Relaxed crystal structures

Tl2PtI6 (P4/mnc), relaxed in r2SCAN+rVV10:
{"group": "P4/mnc", "cell": {"a": 7.44, "c": 11.671}, "sites": [["Tl", "4d", 0, 0.5, 0.25], ["Pt", "2a", 0, 0, 0], ["I", "4e", 0, 0, 0.23], ["I", "8h", 0.1993, 0.3015, 0]]}

In2ZrI6 (P4/mnc), relaxed in r2SCAN+rVV10:
{"group": "P4/mnc", "cell": {"a": 7.723, "c": 11.749}, "sites": [["In", "4d", 0, 0.5, 0.25], ["Zr", "2a", 0, 0, 0], ["I", "4e", 0, 0, 0.2444], ["I", "8h", 0.1878, 0.3171, 0]]}

CaSc2I6 (P312), relaxed in r2SCAN+rVV10:
{"group": "P312", "cell": {"a": 7.514, "c": 6.717}, "sites": [["Ca", "1a", 0, 0, 0], ["Sc", "1c", "1/3", "2/3", 0], ["Sc", "1d", "1/3", "2/3", 0.5], ["I", "6l", 0.0016, 0.3463, 0.747]]}

CaY2I6 (P312), relaxed in r2SCAN+rVV10:
{"group": "P312", "cell": {"a": 7.608, "c": 6.923}, "sites": [["Ca", "1a", 0, 0, 0], ["Y", "1c", "1/3", "2/3", 0], ["Y", "1d", "1/3", "2/3", 0.5], ["I", "6l", 0.3429, 0.0091, 0.7473]]}

Ca2YI6 (P2/m), relaxed in r2SCAN+rVV10:
{"group": "P2/m", "cell": {"a": 7.687, "b": 12.925, "c": 7.114, "beta": 91.4}, "sites": [["Ca", "1a", 0, 0, 0], ["Ca", "1e", 0.5, 0.5, 0], ["Ca", "2j", 0.5, 0.1676, 0], ["Y", "2i", 0, 0.3663, 0], ["I", "2m", 0.3372, 0, 0.2556], ["I", "2n", 0.814, 0.5, 0.289], ["I", "4o", 0.3309, 0.3343, 0.2529], ["I", "4o", 0.8434, 0.1779, 0.2439]]}

Ca2ZrI6 (P2/m), relaxed in r2SCAN+rVV10:
{"group": "P2/m", "cell": {"a": 7.544, "b": 12.668, "c": 7.123, "beta": 91.24}, "sites": [["Ca", "1a", 0, 0, 0], ["Ca", "1e", 0.5, 0.5, 0], ["Ca", "2j", 0.5, 0.17, 0], ["Zr", "2i", 0, 0.3822, 0], ["I", "2m", 0.3387, 0, 0.2587], ["I", "2n", 0.822, 0.5, 0.2856], ["I", "4o", 0.3171, 0.3386, 0.2506], ["I", "4o", 0.8466, 0.1867, 0.2382]]}

Ca2ThI6 (P3m1), relaxed in r2SCAN+rVV10:
{"group": "P3m1", "cell": {"a": 4.272, "c": 21.968}, "sites": [["Th", "1c", "2/3", "1/3", 0], ["I", "1a", 0, 0, 0.0949], ["I", "1a", 0, 0, 0.905], ["I", "1b", "1/3", "2/3", 0.2509], ["Ca", "1a", 0, 0, 0.3357], ["I", "1c", "2/3", "1/3", 0.4204], ["I", "1b", "1/3", "2/3", 0.5784], ["Ca", "1a", 0, 0, 0.6631], ["I", "1c", "2/3", "1/3", 0.7479]]}

Mg2ZrI6 (P3m1), relaxed in r2SCAN+rVV10:
{"group": "P3m1", "cell": {"a": 4.012, "c": 21.235}, "sites": [["Zr", "1c", "2/3", "1/3", 0], ["I", "1a", 0, 0, 0.0879], ["I", "1a", 0, 0, 0.912], ["I", "1b", "1/3", "2/3", 0.2542], ["Mg", "1a", 0, 0, 0.3351], ["I", "1c", "2/3", "1/3", 0.4159], ["I", "1b", "1/3", "2/3", 0.5842], ["Mg", "1a", 0, 0, 0.6651], ["I", "1c", "2/3", "1/3", 0.7459]]}

MgZr2I6 (P-3m1), relaxed in r2SCAN+rVV10:
{"group": "P-3m1", "cell": {"a": 3.895, "c": 21.733}, "sites": [["Mg", "1a", 0, 0, 0], ["I", "2d", "1/3", "2/3", 0.0808], ["I", "2d", "2/3", "1/3", 0.2439], ["Zr", "2d", "1/3", "2/3", 0.3316], ["I", "2d", "2/3", "1/3", 0.4194]]}

Mg2ThI6 (P3m1), relaxed in r2SCAN+rVV10:
{"group": "P3m1", "cell": {"a": 4.102, "c": 21.654}, "sites": [["Th", "1c", "2/3", "1/3", 0], ["I", "1a", 0, 0, 0.1007], ["I", "1a", 0, 0, 0.8993], ["I", "1b", "1/3", "2/3", 0.2619], ["Mg", "1a", 0, 0, 0.3398], ["I", "1c", "2/3", "1/3", 0.4177], ["I", "1b", "1/3", "2/3", 0.5818], ["Mg", "1a", 0, 0, 0.6597], ["I", "1c", "2/3", "1/3", 0.7377]]}

ThZr2I6 (P63/mcm), relaxed in r2SCAN+rVV10:
{"group": "P6_3/mcm", "cell": {"a": 6.751, "c": 15.171}, "sites": [["Th", "2a", 0, 0, 0.25], ["Zr", "4c", "1/3", "2/3", 0.25], ["I", "12k", 0.3498, 0, 0.1168]]}

Ca2LuI6 (P2/m), relaxed in r2SCAN+rVV10:
{"group": "P2/m", "cell": {"a": 7.602, "b": 12.823, "c": 7.126, "beta": 91.29}, "sites": [["Ca", "1a", 0, 0, 0], ["Ca", "1e", 0.5, 0.5, 0], ["Ca", "2j", 0.5, 0.169, 0], ["Lu", "2i", 0, 0.3705, 0], ["I", "2m", 0.3381, 0, 0.2565], ["I", "2n", 0.8169, 0.5, 0.2881], ["I", "4o", 0.3237, 0.3354, 0.2511], ["I", "4o", 0.8459, 0.1822, 0.2409]]}

NaSc2I6 (P3), relaxed in r2SCAN+rVV10:
{"group": "P3", "cell": {"a": 7.474, "c": 6.833}, "sites": [["Sc", "1a", 0, 0, 0.0106], ["Sc", "1a", 0, 0, 0.4912], ["Na", "1b", "1/3", "2/3", -0.0112], ["I", "3d", 0.9901, 0.3155, 0.2529], ["I", "3d", 0.3215, 0.3051, 0.7489]]}
